Relaxed structures from a DFT study of As on Si's site next to interstitial O in SiO2 (P3221)

They can include metastable forms and reference structures, such as a clean host or a free molecule. Learned potentials proposed many of the starting structures, and made any amorphous part.

A periodic cell (AsO97Si47, charge +1), relaxed in r2SCAN:
145
Lattice="-12.2978 4.2601 0 -2.4596 -12.7802 0 7.3787 4.2601 10.8319" pbc="T T T"
Si -8.536 -6.264 0.009
Si -3.655 -6.23 0.004
Si -1.166 -2.017 0.009
As -13.598 -6.103 0.295
O -4.561 -10.22 0.637
O -2.183 -6.022 0.63
O -9.572 -1.806 0.646
O -4.626 -1.776 0.636
O -7.05 2.53 0.623
O -11.977 -5.965 0.652
O -7.106 -6.015 0.697
O -12.012 2.499 0.663
O -9.571 -6.794 1.148
O -12.039 -2.584 1.139
O -7.089 -2.51 1.143
O -4.639 -6.752 1.171
O -2.168 -2.531 1.166
O -9.523 1.831 1.159
O -4.575 1.82 1.16
O -2.164 -10.727 1.675
Si -6.087 -6.525 1.844
Si -1.187 -6.548 1.79
Si -8.539 -2.272 1.8
Si -3.629 -2.285 1.801
Si -10.992 1.99 1.806
Si -6.055 2.012 1.789
Si -10.968 -6.544 1.875
Si -3.801 -10.626 1.992
O -11.606 -7.895 2.439
O -1.751 -7.947 2.399
O -4.144 -3.67 2.448
O -11.468 0.571 2.408
O -6.578 0.616 2.403
O -6.595 -7.92 2.475
O -9.048 -3.657 2.456
O -1.789 0.71 2.486
O -10.914 -5.409 3.004
O -6.005 -5.425 3.022
O -1.064 -5.443 2.96
O -3.562 -1.164 2.971
O 1.343 -1.17 2.996
O -8.45 -1.145 2.956
O -6.017 3.109 2.974
O -3.822 -9.491 3.119
Si -7.545 -8.533 3.632
Si -2.676 -8.454 3.638
Si -9.965 -4.252 3.639
Si -0.121 -4.283 3.576
Si -5.088 -4.245 3.627
Si -7.507 0.006 3.581
Si -2.67 -0.011 3.644
Si -10.029 4.236 3.647
O -8.495 -7.384 4.249
O -3.472 -7.202 4.224
O -6.037 -3.079 4.207
O -1.043 -3.101 4.172
O -8.452 1.148 4.219
O -10.902 -3.112 4.276
O -3.617 1.097 4.325
O 1.343 1.117 4.301
O -1.737 -9.152 4.746
O -1.636 -0.601 4.728
O -9.029 -4.875 4.793
O 0.79 -4.875 4.771
O -6.561 -0.581 4.758
O -9.041 3.637 4.771
O -4.173 3.624 4.811
O -4.18 -4.791 4.852
Si -1.078 -1.984 5.338
Si -8.539 -6.274 5.426
Si -3.602 -6.171 5.449
Si 1.303 -6.249 5.437
Si -6.065 -1.979 5.389
Si -8.514 2.247 5.401
Si 1.278 2.273 5.431
Si -3.637 2.249 5.462
O -4.594 -1.797 6.036
O 0.383 -1.747 5.975
O -7.051 2.476 6.039
O 2.747 2.538 6.042
O -7.072 -6.076 6.063
O -2.163 -5.925 6.125
O -9.556 -1.734 6.121
O -2.163 2.491 6.066
O -4.599 -6.831 6.54
O -7.083 -2.473 6.54
O -2.064 -2.475 6.511
O 0.284 -6.761 6.579
O 2.802 -2.518 6.585
O 0.299 1.792 6.618
O -7.094 6.03 6.585
O -4.605 1.76 6.66
Si -3.527 -2.298 7.14
Si -6.056 -6.621 7.189
Si -1.158 -6.506 7.249
Si -8.519 -2.279 7.23
Si 1.326 -2.256 7.187
Si -6.085 2 7.24
Si -1.17 2.007 7.246
Si 3.741 2.027 7.214
O -3.923 -3.782 7.685
O -1.707 -7.899 7.847
O 0.764 -3.632 7.817
O 3.218 0.64 7.846
O -9.012 -3.673 7.87
O -6.613 0.608 7.887
O -1.68 0.609 7.869
O -4.136 4.798 7.852
O -5.903 -5.504 8.356
O -1.051 -5.428 8.448
O -3.491 -1.232 8.358
O 1.366 -1.143 8.358
O -6.07 3.112 8.408
O -1.122 3.126 8.412
O 3.81 3.148 8.378
O 3.877 -5.467 8.458
Si -4.875 -4.375 8.825
Si 2.317 -8.521 9.029
Si -0.124 -4.243 9.021
Si -7.595 0.04 9.016
Si -2.614 -0.041 9.013
Si 2.282 0.018 9.005
Si -5.087 4.228 9.033
Si -0.167 4.271 9.028
O -5.759 -2.977 9.071
O 1.341 1.16 9.641
O 1.425 -7.332 9.662
O -1.069 -3.112 9.673
O 3.766 -3.099 9.662
O -3.586 1.078 9.656
O -5.987 5.406 9.66
O -1.09 5.439 9.66
O -4.105 -4.825 10.16
O 0.855 -4.819 10.175
O -6.642 -3.246 10.218
O -1.696 -0.626 10.209
O 3.21 -0.594 10.185
O -4.167 3.588 10.195
O 5.674 3.624 10.21
O 0.774 3.662 10.193
O -6.618 -0.452 10.3
Si 1.339 -6.212 10.816
Si -3.643 2.2 10.823
Si 1.291 2.266 10.819
Si -1.135 6.555 10.825

A periodic cell (AsO97Si47, net moment 1 μB), relaxed in r2SCAN:
145
Lattice="-12.2978 4.2601 0 -2.4596 -12.7802 0 7.3787 4.2601 10.8319" pbc="T T T"
Si -10.975 -1.976 0.004
Si -6.051 -2.002 0.017
Si -8.54 2.228 0.032
Si -1.162 -2.043 0.07
O -2.179 -6.264 0.325
O -4.603 -10.28 0.64
O -12.028 -5.946 0.598
O -4.581 -1.781 0.642
O -7.076 -6.012 0.682
O -9.523 -1.764 0.671
O -11.995 2.445 0.697
O -7.091 2.457 0.698
O -4.619 -6.799 1.136
O -9.565 -6.734 1.12
O -4.605 1.754 1.143
O -2.149 -11.033 1.158
O -2.146 -2.556 1.238
O -7.046 -2.494 1.19
O -12.019 -2.436 1.15
O -9.545 1.679 1.178
Si -1.251 -6.484 1.621
Si -3.602 -10.775 1.808
Si -11.024 -6.477 1.752
Si -6.06 -6.549 1.818
Si -3.612 -2.268 1.842
Si -8.504 -2.246 1.829
Si -6.048 1.965 1.83
Si -10.985 1.946 1.857
O -11.553 -7.864 2.378
O -1.682 -7.797 2.448
O -6.586 -7.936 2.452
O -1.431 -5.132 2.488
O 0.771 -3.676 2.546
O -9 -3.641 2.471
O -4.159 -3.641 2.473
O -6.505 0.567 2.496
O -1.671 0.639 2.479
O -3.511 -9.634 2.946
O -10.936 -5.367 2.925
O -5.962 -5.459 3.006
O 1.416 -1.165 2.986
O -8.441 -1.121 2.988
O -3.549 -1.125 2.983
O -5.984 3.088 2.991
Si -0.463 -4.249 3.426
Si -7.524 -8.533 3.626
Si -2.588 -8.483 3.593
Si -9.98 -4.256 3.592
Si -5.055 -4.29 3.643
Si -2.62 0.024 3.633
Si -9.963 4.278 3.581
Si -7.478 -0.01 3.655
O -10.975 -3.077 4.131
O -1.254 -3.033 4.127
O -8.466 -7.375 4.239
O 1.396 1.151 4.242
O -3.552 -7.382 4.265
O -6.008 -3.158 4.283
O -8.349 1.197 4.269
O -3.565 1.169 4.261
O -0.073 -5.308 4.589
O -1.63 -9.111 4.735
O -8.97 3.703 4.718
O -9.114 -4.902 4.783
O -4.101 -4.882 4.809
O -6.607 -0.675 4.848
O -1.699 -0.574 4.822
O -4.148 3.658 4.819
O 1.854 -4.489 5.242
As 1.338 -6.119 5.343
Si -8.548 -6.272 5.416
Si -3.615 -6.284 5.445
Si -1.174 -1.999 5.372
Si -8.464 2.337 5.41
Si -3.617 2.27 5.445
Si 1.332 2.285 5.391
Si -6.023 -2.05 5.457
O -9.36 -2.279 5.926
O 0.333 -1.856 5.924
O -4.543 -1.795 6.044
O 2.785 2.534 6.049
O -2.166 -6.093 6.116
O -7.09 -5.999 6.053
O -2.15 2.52 6.063
O -7.012 2.582 6.066
O -4.641 -6.787 6.581
O -2.098 -2.519 6.595
O 2.826 -2.354 6.598
O -4.599 1.745 6.621
O 0.322 1.788 6.55
O -7.072 5.996 6.59
O 0.417 -6.728 6.668
O -6.922 -2.604 6.684
Si -6.094 -6.514 7.219
Si -8.431 -2.461 7.231
Si -3.559 -2.275 7.237
Si 1.315 -2.237 7.154
Si -6.067 2.007 7.243
Si -1.127 2.025 7.212
Si 3.767 2.005 7.222
Si -1.107 -6.504 7.251
O -6.663 0.631 7.838
O 3.211 0.627 7.841
O -1.559 -7.896 7.924
O -4.076 -3.649 7.908
O 0.838 -3.607 7.862
O -1.648 0.649 7.866
O -4.182 4.893 7.855
O -8.886 -3.792 8.005
O 3.774 -5.462 8.236
O 1.257 -1.067 8.276
O -5.986 -5.403 8.384
O -1.057 -5.352 8.374
O -3.502 -1.133 8.38
O -5.991 3.094 8.433
O -1.03 3.148 8.369
O 3.849 3.105 8.404
Si -7.635 -0.052 8.936
Si -5.046 -4.273 9.044
Si -0.105 -4.22 9.018
Si -2.582 0.025 9.026
Si 2.244 0.001 8.972
Si -5.071 4.264 9.046
Si -0.095 4.273 9.044
Si 2.337 -8.568 9.093
O 3.61 -3.245 9.541
O 1.413 -7.367 9.646
O -5.996 -3.129 9.662
O -1.045 -3.08 9.66
O -3.528 1.16 9.675
O 1.361 1.156 9.669
O -6.019 5.389 9.708
O -1.053 5.413 9.661
O -6.716 -0.659 10.124
O 3.153 -0.709 10.103
O -4.153 -4.903 10.237
O 0.806 -4.867 10.185
O -1.639 -0.578 10.192
O -4.085 3.678 10.187
O 0.803 3.652 10.233
O 5.642 3.604 10.323
Si 3.664 -2.116 10.695
Si 1.322 -6.256 10.82
Si -6.106 -1.991 10.799
Si -1.14 -1.972 10.829

A periodic cell (AsO97Si47, charge -1), relaxed in r2SCAN:
145
Lattice="-12.2978 4.2601 0 -2.4596 -12.7802 0 7.3787 4.2601 10.8319" pbc="T T T"
Si -6.074 -10.505 0.008
Si -8.6 -6.266 0.04
Si -13.463 -6.23 0.006
Si -11.068 -2.005 0.003
Si -6.152 -1.983 0.009
Si -8.541 2.306 0.009
O -2.246 -6.056 0.648
O -9.621 -1.735 0.65
O -7.064 2.516 0.629
O -4.639 -10.235 0.692
O -12.018 -5.983 0.676
O -7.136 -6 0.658
O -4.725 -1.741 0.712
O -12.045 2.446 0.707
O -2.247 -2.487 1.022
O -4.703 -6.828 1.12
O -12.109 -2.509 1.115
O -7.196 -2.532 1.114
O -4.616 1.667 1.121
O -2.176 -11.019 1.152
O -9.578 -6.773 1.221
O -9.544 1.854 1.187
Si -3.62 -10.772 1.825
Si -6.132 -6.532 1.806
Si -1.223 -6.474 1.827
Si -8.634 -2.265 1.814
Si -3.647 -2.287 1.781
Si -6.07 1.928 1.761
Si -11.038 -6.505 1.857
Si -11.006 1.994 1.86
O -11.583 -7.905 2.449
O -4.128 -3.685 2.421
O -6.647 0.55 2.352
O -1.686 0.616 2.445
O -6.711 -7.885 2.458
O -1.689 -7.85 2.532
O -9.207 -3.615 2.45
O -11.339 0.549 2.503
O -1.297 -5.219 2.872
O -3.525 -9.67 3
O -10.965 -5.425 3.048
O -5.987 -5.426 2.965
O -8.476 -1.168 2.984
O -3.504 -1.206 2.969
O 1.317 -1.14 3.017
O -5.948 2.971 2.982
Si -7.495 -8.657 3.636
Si -5.066 -4.271 3.6
Si -2.578 -0.061 3.613
Si -7.542 -0.01 3.576
Si -10.027 4.261 3.639
Si -2.622 -8.511 3.667
O 0.947 -6.017 3.677
Si -9.884 -4.391 3.704
As 0.032 -4.488 3.761
O -1.011 -3.059 4.082
O -5.994 -3.098 4.202
O -8.458 1.158 4.21
O -3.591 -7.39 4.301
O -3.552 1.024 4.293
O 1.345 1.149 4.289
O -8.667 -5.217 4.372
O -8.479 -7.742 4.502
O -6.556 -0.58 4.723
O -3.945 3.547 4.672
O -1.699 -9.136 4.836
O -4.164 -4.876 4.797
O -1.622 -0.646 4.766
O -9.066 3.642 4.781
O -10.498 -3.579 4.907
Si 1.3 -6.274 5.318
Si -8.419 -6.405 5.398
Si -3.595 -6.241 5.441
O 0.535 -4.577 5.411
Si -1.101 -2.064 5.354
Si -6.073 -1.978 5.367
Si -3.55 2.181 5.413
Si -8.529 2.25 5.399
Si 1.318 2.266 5.458
O -6.967 -6.134 6.044
O -2.121 -5.987 6.018
O -4.616 -1.759 6.025
O -9.571 -1.541 6.036
O -7.059 2.473 6.023
O 0.311 -1.774 6.07
O -2.091 2.397 6.053
O 2.786 2.48 6.064
O 0.302 -6.821 6.535
O -2.154 -2.565 6.49
O -7.114 -2.451 6.5
O 2.788 -2.508 6.578
O -4.589 1.79 6.585
O -7.022 6.183 6.595
O -4.517 -6.735 6.675
O 0.362 1.762 6.661
Si -8.581 -2.168 7.13
Si -1.109 -6.486 7.186
Si -3.589 -2.27 7.162
Si 1.331 -2.246 7.223
Si -6.061 2.015 7.205
Si 3.809 2.07 7.237
Si -6.001 -6.54 7.264
Si -1.111 1.99 7.267
O -9.066 -3.575 7.772
O -4.138 -3.631 7.835
O -1.7 -7.828 7.883
O -6.563 0.642 7.881
O 3.347 0.681 7.92
O -4.047 4.85 7.898
O 0.855 -3.55 8.025
O -1.618 0.627 7.951
O -1.047 -5.355 8.348
O -3.506 -1.138 8.317
O 1.406 -1.041 8.301
O -6.019 3.169 8.335
O -6.004 -5.388 8.403
O 3.859 -5.39 8.37
O -1.105 3.167 8.371
O 3.838 3.187 8.402
Si 2.356 -8.447 8.975
Si -5.061 -4.227 9.017
Si -7.533 0.022 9.017
Si -2.63 0.004 9.042
Si 2.328 0.06 9.014
Si -5.068 4.28 9.011
Si -0.176 4.314 9.026
Si -0.159 -4.226 9.067
O 1.438 -7.3 9.634
O 3.799 -3.097 9.623
O 1.374 1.199 9.644
O -5.983 5.471 9.591
O -5.987 -3.074 9.659
O -1.152 -3.117 9.701
O -3.592 1.149 9.65
O -1.134 5.435 9.688
O 5.776 3.709 10.131
O -4.116 -4.826 10.183
O -6.62 -0.585 10.21
O 3.177 -0.613 10.215
O -4.205 3.649 10.211
O 0.733 3.675 10.202
O 0.717 -4.859 10.274
O -1.769 -0.625 10.251
Si 3.69 -2.016 10.819
Si 6.213 2.295 10.785
